Relaxed surfaces of CaGeO3 (R-3)

Miller indices refer to the conventional cell with roughly a = 5.1 Å, c = 15.2 Å. A slab's termination, or an adsorbate's site, needn't be the most stable one. Unless it was free, the lattice is the bulk crystal's, which may come from another functional.

A (11-23) slab (20 Ca, 20 Ge and 60 O atoms), relaxed in r2SCAN with the first 36 atoms held:
100
Lattice="8.9137 0 0 -2.9712 11.3321 0 0 0 27.0409" pbc="T T F"
O 1.241 2.911 12.095
O -0.245 8.577 12.095
O 3.015 0.544 12.208
O 4.745 2.946 12.162
Ca 5.942 5.098 12.158
O 1.529 6.21 12.208
O 3.26 8.612 12.162
Ca 4.457 10.764 12.158
O 7.385 3.138 12.54
O 5.899 8.804 12.54
O 5.654 0.737 12.586
Ca 2.971 4.25 12.59
O 4.169 6.403 12.586
Ca 1.486 9.916 12.59
O 0.245 0.771 12.653
O -1.241 6.437 12.653
Ge 0 2.527 13.469
Ge -1.486 8.193 13.469
Ge 5.942 2.324 13.572
Ge 4.457 7.99 13.572
O 5.698 4.08 14.388
O 4.212 9.746 14.388
Ca 2.971 0.601 14.451
O 7.472 1.713 14.501
O 0.288 4.114 14.455
Ca 1.486 6.267 14.451
O 5.986 7.379 14.501
O -1.197 9.78 14.455
O 2.928 4.307 14.832
O 1.442 9.973 14.832
O 1.197 1.905 14.879
O 4.702 1.94 14.946
Ca 7.428 5.419 14.883
O -0.288 7.571 14.879
O 3.216 7.606 14.946
Ca 5.942 11.085 14.883
O 1.874 1.182 7.385
O 0.389 6.848 7.385
O 3.996 5.512 7.869
O 2.51 11.178 7.869
O 7.877 1.708 8.271
O 6.391 7.374 8.271
Ge 0.751 1.788 8.481
Ge -0.734 7.454 8.481
Ca 1.73 5.554 8.574
Ca 0.245 11.22 8.574
Ge 6.63 0.604 8.909
Ge 5.145 6.27 8.909
O 0.838 3.457 8.989
O -0.647 9.123 8.989
Ca 4.152 3.602 9.221
Ca 2.666 9.268 9.221
O 5.925 4.949 9.814
O 4.439 10.615 9.814
O 5.876 1.903 9.926
O 4.391 7.569 9.926
O 0.88 0.628 9.96
Ca 7.72 3.544 10.039
O -0.606 6.294 9.96
Ca 6.234 9.21 10.039
O 3.126 1.89 10.201
O 1.641 7.556 10.201
O 3.169 5.226 10.479
O 1.684 10.892 10.479
Ge 4.56 1.249 11.181
Ge 3.075 6.915 11.181
Ge 1.641 1.311 11.409
Ge 0.156 6.977 11.409
Ge 4.301 3.54 15.632
Ge 2.815 9.206 15.632
Ge 1.382 3.602 15.86
Ge -0.104 9.269 15.86
O 1.287 5.291 16.562
O -0.198 10.957 16.562
O 2.816 2.961 16.84
O 1.331 8.627 16.84
Ca 7.136 1.307 17.002
Ca 5.651 6.973 17.002
O 0.066 2.948 17.115
O 5.063 4.223 17.08
O -1.419 8.614 17.115
O 3.577 9.889 17.08
O 7.446 5.568 17.227
O 5.96 11.234 17.227
Ca 1.791 1.249 17.82
Ca 0.305 6.915 17.82
O 5.104 1.394 18.052
Ge -0.688 4.247 18.132
O 3.619 7.06 18.052
Ge -2.173 9.913 18.132
Ca 2.727 4.963 18.467
Ca 1.241 10.63 18.467
Ge 5.191 3.063 18.56
Ge 3.706 8.729 18.56
O 6.98 3.143 18.77
O 5.494 8.809 18.77
O 0.461 5.006 19.171
O -1.025 10.672 19.171
O 4.068 3.669 19.655
O 2.583 9.335 19.655

A (2-1-13) slab (10 Ca, 10 Ge and 30 O atoms), relaxed in r2SCAN:
50
Lattice="5.8576 0 0 2.2607 8.6222 0 0 0 26.0504" pbc="T T F"
O 5.747 0.552 7.944
O 2.587 2.405 8.013
O 7.095 5.517 8.006
Ca 4.943 6.066 7.983
Ge 1.364 1.192 8.587
O 4.799 8.243 8.715
Ge 1.886 4.061 8.762
O 3.718 4.57 8.912
O 6.353 2.941 9.031
Ca 4.379 2.136 9.338
Ca 7.287 7.572 9.272
O 1.208 0.846 10.378
O 5.332 6.274 10.496
O 2.015 4.336 10.579
O 2.981 6.811 10.692
Ge 4.508 7.998 10.733
Ge 3.751 5.083 10.786
O 3.947 0.283 10.974
O 4.678 3.564 11.247
Ca 0.928 2.656 11.595
Ca 6.926 5.819 12.072
O 4.456 8.257 12.584
O 3.358 5.045 12.669
Ge 3.855 0.561 12.886
O 2.851 2.254 12.915
O 5.267 1.761 13.135
Ge 4.263 3.453 13.165
O 7.021 7.592 13.381
O 5.923 4.38 13.466
Ca 3.453 6.818 13.979
Ca 1.333 1.358 14.455
O 3.441 0.451 14.804
O 4.172 3.732 15.077
Ge 5.871 4.639 15.318
Ge 6.628 7.553 15.265
O 1.541 5.826 15.359
O 2.506 8.301 15.471
O 5.047 6.363 15.554
O 1.053 3.169 15.673
Ca 3.739 1.878 16.712
Ca 3.092 5.065 16.779
O 1.766 1.074 17.02
O 6.661 8.067 17.139
O 5.58 4.393 17.336
Ge 2.635 8.576 17.289
Ge 0.897 2.823 17.464
O 5.531 1.61 18.037
O 3.284 7.12 18.044
O 2.371 3.463 18.106
Ca 5.436 6.571 18.067

A (10-11) slab (6 Ca, 6 Ge and 18 O atoms), relaxed in r2SCAN with the first 12 atoms held:
30
Lattice="5.1463 0 0 -2.5732 5.2621 0 0 0 27.5846" pbc="T T F"
O 1.599 1.466 11.523
O 0.974 3.796 11.786
Ge 2.573 2.95 12.335
O 4.097 1.735 12.437
Ca 0 5.225 13.214
O -2.023 4.309 13.529
O 2.023 2.212 14.056
Ca 0 1.295 14.371
O 1.049 4.785 15.147
Ge 2.573 3.571 15.25
O -0.974 2.725 15.799
O -1.599 5.054 16.061
O 3.963 1.963 7.309
O 1.235 0.247 8.122
Ge 0.079 1.512 8.337
Ca 2.867 3.474 8.443
O 0.739 2.995 9.184
O 4.505 0.995 9.925
Ca -0.043 5.211 9.996
O -1.512 3.499 10.793
Ge 0.003 2.325 11.049
Ge -0.003 4.195 16.535
O 1.512 3.022 16.792
Ca 0.043 1.309 17.588
O 3.215 0.264 17.66
O -0.739 3.525 18.401
Ca 2.279 3.047 19.142
Ge -0.079 5.008 19.248
O 1.338 1.011 19.462
O 1.183 4.558 20.275

A (0001) slab (6 Ca, 6 Ge and 18 O atoms), relaxed in r2SCAN:
30
Lattice="5.1463 0 0 -2.5732 4.4568 0 0 0 29.2127" pbc="T T F"
Ca 0 0 7.8
O 2.058 0.015 8.452
O 4.104 1.775 8.452
O 1.557 2.667 8.452
Ge 0 2.971 9.458
Ge 2.573 1.486 9.573
O 0.967 1.74 10.608
O -1.55 2.75 10.608
O 0.583 4.424 10.608
Ca 0 0 11.632
Ca 0 2.971 12.535
O 1.528 0.239 13.528
O 4.175 1.204 13.528
O 2.016 3.014 13.528
Ge 2.573 1.486 14.489
Ge 0 0 14.724
O 3.544 0.282 15.685
O 1.045 1.247 15.685
O 3.13 2.928 15.685
Ca 0 2.971 16.677
Ca 2.573 1.486 17.58
O -0.583 1.518 18.605
O 1.55 3.193 18.605
O -0.967 4.202 18.605
Ge 0 0 19.64
Ge 0 2.971 19.755
O 0.515 1.471 20.761
O -1.557 3.275 20.761
O 1.042 4.168 20.761
Ca 2.573 1.486 21.412
